Relaxed surfaces of La3AlO (Pm-3m)

Miller indices refer to the conventional cell with roughly a = 5.0 Å. A slab's termination, or an adsorbate's site, needn't be the most stable one. Unless it was free, the lattice is the bulk crystal's, which may come from another functional.

A (311) slab (14 Al, 42 La and 14 O atoms), relaxed in r2SCAN+rVV10:
70
Lattice="12.2923 0 0 -4.0974 13.5896 0 0 0 26.2315" pbc="T T F"
O 5.791 12.944 8.213
La 8.201 0.81 8.442
La 5.183 10.8 8.579
La 0.842 3.943 8.697
La -1.222 10.747 8.678
La 6.297 7.501 8.763
Al 2.212 0.653 9.057
La 7.449 4.155 9.069
Al 0.158 7.456 9.057
O 6.238 1.904 9.326
O 4.203 8.658 9.325
La 9.576 6.302 9.807
La 7.34 13.375 9.898
La 4.208 3.104 10.004
La 2.098 9.849 10.041
La 3.136 6.542 10.086
La 1.068 13.336 10.064
Al 8.108 9.891 10.201
Al 10.266 3.056 10.267
O 2.064 4.322 10.739
O 0.018 11.117 10.73
Al 4.125 12.376 11.48
Al 6.151 5.646 11.564
La -1.034 8.963 11.628
La 7.257 2.084 11.672
La 1.096 2.169 11.669
La 0.057 5.582 11.697
La 5.096 9.047 11.679
La -2.024 12.317 11.652
O 10.156 6.777 12.239
O 8.154 13.572 12.267
La 8.14 8.005 13.032
Al 4.12 1.209 13.113
La 3.073 4.633 13.116
La 9.219 4.633 13.116
Al 2.026 8.056 13.119
La 1.024 11.428 13.116
La 7.171 11.428 13.116
La 10.298 1.26 13.2
O 8.282 2.488 13.993
O 6.187 9.283 13.965
La 6.089 3.684 14.535
La 1.05 0.219 14.552
La 7.18 0.303 14.604
La 5.051 7.097 14.563
La -1.11 7.182 14.559
La 4.073 10.538 14.58
Al -0.005 3.619 14.668
Al -2.076 10.479 14.751
O 4.083 4.943 15.492
O 2.031 11.739 15.501
Al 8.173 6.209 15.964
Al 6.233 12.964 16.031
La 3.01 2.724 16.145
La 1.938 6.162 16.227
La 0.98 9.52 16.168
La -0.049 13.006 16.191
La 7.001 9.48 16.333
La 8.863 2.964 16.424
O 1.943 0.608 16.906
O -0.092 7.362 16.906
Al 5.989 1.809 17.175
La -1.302 5.111 17.162
Al 3.934 8.613 17.174
La -0.151 1.765 17.469
La 5.304 5.323 17.535
La 3.27 12.109 17.554
La -3.135 12.055 17.652
La -2.055 8.456 17.79
O 8.55 9.911 18.018

A (221) slab (14 Al, 42 La and 14 O atoms), relaxed in r2SCAN+rVV10:
70
Lattice="7.097 0 0 0 21.2909 0 0 0 27.3494" pbc="T T F"
La 3.548 0.384 7.671
Al 0 21.159 8.149
La 1.788 18.364 8.532
La 5.309 18.364 8.532
O 3.548 2.318 8.747
La 1.743 7.775 8.934
La 5.354 7.775 8.934
O 0 13.083 9.031
La 0 15.337 9.334
La 3.548 4.695 9.386
Al 3.548 15.476 9.589
Al 0 5.027 9.745
La 1.772 12.162 10.082
La 5.325 12.162 10.082
O 0 17.807 10.197
La 1.745 1.842 10.362
La 5.352 1.842 10.362
O 3.548 7.052 10.417
Al 3.548 20.142 11.018
La 0 20.133 11.152
Al 0 9.387 11.293
La 3.548 9.343 11.524
O 3.548 11.809 11.867
La 1.776 17.19 11.877
La 5.321 17.19 11.877
O 0 1.218 12.041
La 1.797 6.456 12.142
La 5.3 6.456 12.142
Al 0 14.167 12.645
La 3.548 14.169 12.624
Al 3.548 3.55 12.814
La 0 3.566 12.915
O 3.548 16.535 13.529
La 1.774 0.591 13.675
La 5.323 0.591 13.675
La 1.774 11.237 13.675
La 5.323 11.237 13.675
O 0 5.939 13.821
La 3.548 18.907 14.435
Al 0 18.924 14.536
La 0 8.305 14.725
Al 3.548 8.306 14.704
La 1.751 16.017 15.207
La 5.346 16.017 15.207
O 3.548 21.255 15.309
La 1.773 5.283 15.472
La 5.324 5.283 15.472
O 0 10.665 15.482
La 0 13.131 15.825
Al 3.548 13.087 16.056
La 3.548 2.341 16.198
Al 0 2.332 16.332
O 0 15.421 16.932
La 1.804 20.632 16.987
La 5.293 20.632 16.987
O 3.548 4.667 17.153
La 1.777 10.311 17.268
La 5.32 10.311 17.268
Al 3.548 17.447 17.605
Al 0 6.998 17.76
La 3.548 7.137 18.015
La 0 17.778 17.964
O 3.548 9.391 18.318
La 1.806 14.699 18.415
La 5.291 14.699 18.415
O 0 20.156 18.602
La 1.761 4.109 18.817
La 5.336 4.109 18.817
Al 3.548 1.315 19.201
La 0 0.799 19.679

A (311) slab (7 Al, 21 La and 7 O atoms), relaxed in r2SCAN+rVV10 with the first 11 atoms held:
35
Lattice="7.097 0 0 3.5485 11.769 0 0 0 26.2315" pbc="T T F"
O 3.548 9.629 11.603
La 3.548 2.14 12.359
Al 7.097 2.14 12.359
La 5.323 8.024 12.359
La 8.871 8.024 12.359
O 7.097 6.419 13.116
La 1.774 4.815 13.872
La 5.323 4.815 13.872
La 3.548 10.699 13.872
Al 7.097 10.699 13.872
O 3.548 3.21 14.629
La 7.097 11.507 7.928
Al 7.097 0.051 8.31
O 7.097 4.062 8.949
La 1.804 2.73 9.185
La 5.293 2.73 9.185
La 3.548 8.582 9.35
Al 7.097 8.829 9.755
O 3.548 1.078 9.998
La 7.097 5.551 10.649
La 5.316 11.295 10.925
La 8.878 11.295 10.925
Al 3.548 5.365 11
La 7.097 7.554 15.313
La 1.715 1.578 15.375
La 5.382 1.578 15.375
Al 3.548 7.534 15.537
O 3.548 11.757 16.189
Al 7.097 4.465 16.726
La 3.548 4.166 16.949
La 5.319 10.178 16.893
La 8.875 10.178 16.893
O 7.097 8.671 17.684
La 5.453 6.901 18.23
La 8.741 6.901 18.23

A (211) slab (10 Al, 30 La and 10 O atoms), relaxed in r2SCAN+rVV10:
50
Lattice="7.097 0 0 0 17.3839 0 0 0 25.8836" pbc="T T F"
La 1.655 0.164 7.98
La 5.442 0.164 7.98
La 3.548 3.02 8.705
O 0 15.971 8.844
Al 0 2.791 9.033
La 3.548 11.376 8.991
O 0 7.099 9.212
Al 0 11.859 9.303
La 1.794 5.897 9.816
La 5.303 5.897 9.816
La 1.755 14.531 9.819
La 5.342 14.531 9.819
La 0 8.901 10.634
Al 3.548 0.08 10.736
O 3.548 4.324 10.826
O 3.548 13.022 10.79
La 0 0.021 10.985
Al 3.548 8.717 11.055
La 1.758 2.938 11.925
La 5.339 2.938 11.925
La 1.791 11.638 11.976
La 5.306 11.638 11.976
Al 0 5.795 12.942
La 3.548 5.795 12.942
O 0 10.075 12.855
Al 0 14.487 12.942
La 3.548 14.487 12.942
O 0 1.514 13.029
La 1.791 17.336 13.908
La 5.306 17.336 13.908
La 1.758 8.651 13.958
La 5.339 8.651 13.958
Al 3.548 2.872 14.828
La 0 11.569 14.898
O 3.548 7.265 15.058
Al 3.548 11.509 15.147
O 3.548 15.951 15.093
La 0 2.688 15.249
La 1.794 5.693 16.068
La 5.303 5.693 16.068
La 1.755 14.442 16.065
La 5.342 14.442 16.065
Al 0 17.114 16.581
O 0 4.491 16.672
La 3.548 0.213 16.893
Al 0 8.799 16.85
O 0 13.002 17.04
La 3.548 8.569 17.179
La 1.655 11.425 17.904
La 5.442 11.425 17.904

A (221) slab (7 Al, 21 La and 7 O atoms), relaxed in r2SCAN+rVV10 with the first 15 atoms held:
35
Lattice="7.097 0 0 3.5485 10.6454 0 0 0 26.513" pbc="T T F"
La 1.774 0.591 11.166
La 5.323 0.591 11.166
O 7.097 5.914 11.166
Al 3.548 8.28 12.002
La 7.097 8.28 12.002
O 3.548 0 12.838
La 1.774 5.323 12.838
La 5.323 5.323 12.838
La 3.548 2.366 13.675
Al 7.097 2.366 13.675
O 3.548 4.731 14.511
La 5.323 10.054 14.511
La 8.871 10.054 14.511
La 3.548 7.097 15.347
Al 7.097 7.097 15.347
La 1.816 1.96 8
La 5.281 1.96 8
O 3.548 7.255 8.274
La 3.548 9.508 8.472
Al 7.097 9.776 8.791
La 5.321 6.371 9.363
La 8.873 6.371 9.363
O 7.097 1.198 9.462
Al 3.548 3.538 10.357
La 7.097 3.48 10.578
La 1.802 4.109 16.187
La 5.295 4.109 16.187
O 3.548 9.472 16.22
Al 3.548 1.077 16.791
La 7.097 1.266 17.138
O 7.097 3.68 17.792
La 5.335 8.921 17.898
La 8.859 8.921 17.898
Al 3.548 6.124 18.357
La 7.097 5.629 18.847

A (211) slab (5 Al, 15 La and 5 O atoms), relaxed in r2SCAN+rVV10 with the first 10 atoms held:
25
Lattice="7.097 0 0 0 8.692 0 0 0 24.8592" pbc="T T F"
La 0 0 10.893
Al 3.548 0 10.893
O 3.548 4.346 10.893
La 1.774 2.897 11.917
La 5.323 2.897 11.917
O 0 1.449 12.942
Al 0 5.795 12.942
La 3.548 5.795 12.942
La 1.774 0 13.966
La 5.323 0 13.966
La 1.672 0.136 7.988
La 5.425 0.136 7.988
La 3.548 3.016 8.763
O 0 7.214 8.778
Al 0 2.772 9.035
La 1.727 5.831 9.865
La 5.37 5.831 9.865
Al 3.548 2.854 14.818
O 3.548 7.287 15.115
La 0 2.787 15.175
La 1.811 5.777 16.187
La 5.286 5.777 16.187
O 0 4.521 16.639
Al 0 8.472 16.618
La 3.548 0.282 16.937

A (210) slab (10 Al, 30 La and 10 O atoms), relaxed in r2SCAN+rVV10:
50
Lattice="10.0366 0 0 0 11.2213 0 0 0 26.8613" pbc="T T F"
La 2.479 5.625 8.051
Al 10.013 11.204 8.388
La 9.888 3.289 8.821
O 2.478 3.521 8.92
La 5.144 3.525 8.962
La 7.708 8.773 8.963
La 2.39 9.049 8.997
O 7.51 3.328 9.062
La 2.507 1.234 9.983
La 7.496 1.087 10.087
Al 4.878 6.722 10.088
Al 0.15 6.795 10.172
La 7.631 4.664 11.079
O 7.522 9.992 11.067
O 2.522 10.144 11.152
La 2.444 4.517 11.26
La 0.002 10.143 11.343
La 5.018 10.063 11.267
Al 5.027 2.312 12.171
Al 10.027 2.267 12.235
La 7.529 7.857 12.344
La 2.509 7.892 12.378
La 2.515 0.072 13.421
La 5.032 5.591 13.371
O 7.542 5.575 13.372
La 7.534 11.149 13.441
La 0.014 5.63 13.49
O 2.524 5.647 13.489
La 7.527 3.329 14.483
La 2.51 3.365 14.517
Al 5.009 8.954 14.626
Al 0.009 8.91 14.69
La 5.02 1.078 15.518
La 0 1.158 15.595
La 7.462 6.704 15.601
O 7.541 1.077 15.71
O 2.504 1.229 15.794
La 2.613 6.557 15.782
Al 5.168 4.427 16.689
Al 9.896 4.499 16.773
La 2.477 10.135 16.775
La 7.525 9.987 16.878
O 2.491 7.893 17.799
La 7.408 2.172 17.864
La 2.689 2.448 17.898
La 0.126 7.697 17.899
O 7.496 7.7 17.941
La 4.87 7.933 18.04
Al 4.995 0.018 18.473
La 7.497 5.596 18.81

A (310) slab (14 Al, 42 La and 14 O atoms), relaxed in r2SCAN+rVV10:
70
Lattice="10.0366 0 0 0 15.8693 0 0 0 26.7485" pbc="T T F"
La 0.014 8.254 7.944
O 2.108 7.752 8.13
Al 0.023 15.685 8.34
La 2.666 5.562 8.552
La 7.219 5.543 8.706
La 2.42 13.305 8.689
La 7.671 13.273 8.69
La 10.029 3.199 9.284
O 7.604 3.232 9.373
O 2.515 3.271 9.382
La 5.066 3.154 9.5
Al 0.011 11.136 9.679
Al 5.064 11.372 9.828
La 2.844 8.917 10.047
La 7.595 0.841 10.131
La 2.471 0.855 10.117
La 7.298 8.901 10.133
Al 9.938 6.331 10.864
O 2.543 14.287 10.912
O 7.533 14.271 10.916
Al 4.996 6.268 11.031
La 0.02 14.273 11.105
La 5.041 14.34 11.058
La 2.496 4.031 11.798
La 7.541 4.02 11.827
La 2.541 11.942 11.905
La 7.536 11.941 11.941
Al 0.015 1.587 12.458
Al 5.035 1.679 12.463
La 0.022 9.434 12.465
O 2.524 9.491 12.475
O 7.564 9.482 12.533
La 5.038 9.515 12.718
La 7.536 7.127 13.378
La 2.518 7.156 13.371
La 2.529 15.082 13.369
La 7.548 15.07 13.379
La 0.019 4.767 14.031
O 2.546 4.8 14.215
La 5.04 4.848 14.284
O 7.542 4.792 14.274
Al 0.017 12.604 14.286
Al 5.034 12.696 14.291
La 2.518 2.341 14.807
La 7.559 2.34 14.844
La 2.523 10.263 14.921
La 7.514 10.251 14.951
La 5.038 0.01 15.644
Al 10.014 8.014 15.718
La 0.023 15.812 15.69
O 2.514 0.011 15.832
O 7.561 15.865 15.836
Al 4.92 7.951 15.884
La 2.279 5.381 16.615
La 2.577 13.441 16.617
La 7.49 13.428 16.631
La 7.862 5.366 16.702
Al 0.045 2.911 16.92
Al 5.029 3.146 17.07
La 0.048 11.128 17.249
O 7.533 11.011 17.367
O 2.586 11.05 17.375
La 5.011 11.083 17.464
La 2.201 8.739 18.043
La 2.653 1.009 18.059
La 7.438 0.977 18.06
La 7.685 8.72 18.196
Al 5.041 14.467 18.409
O 7.126 6.53 18.618
La 5.032 6.028 18.805
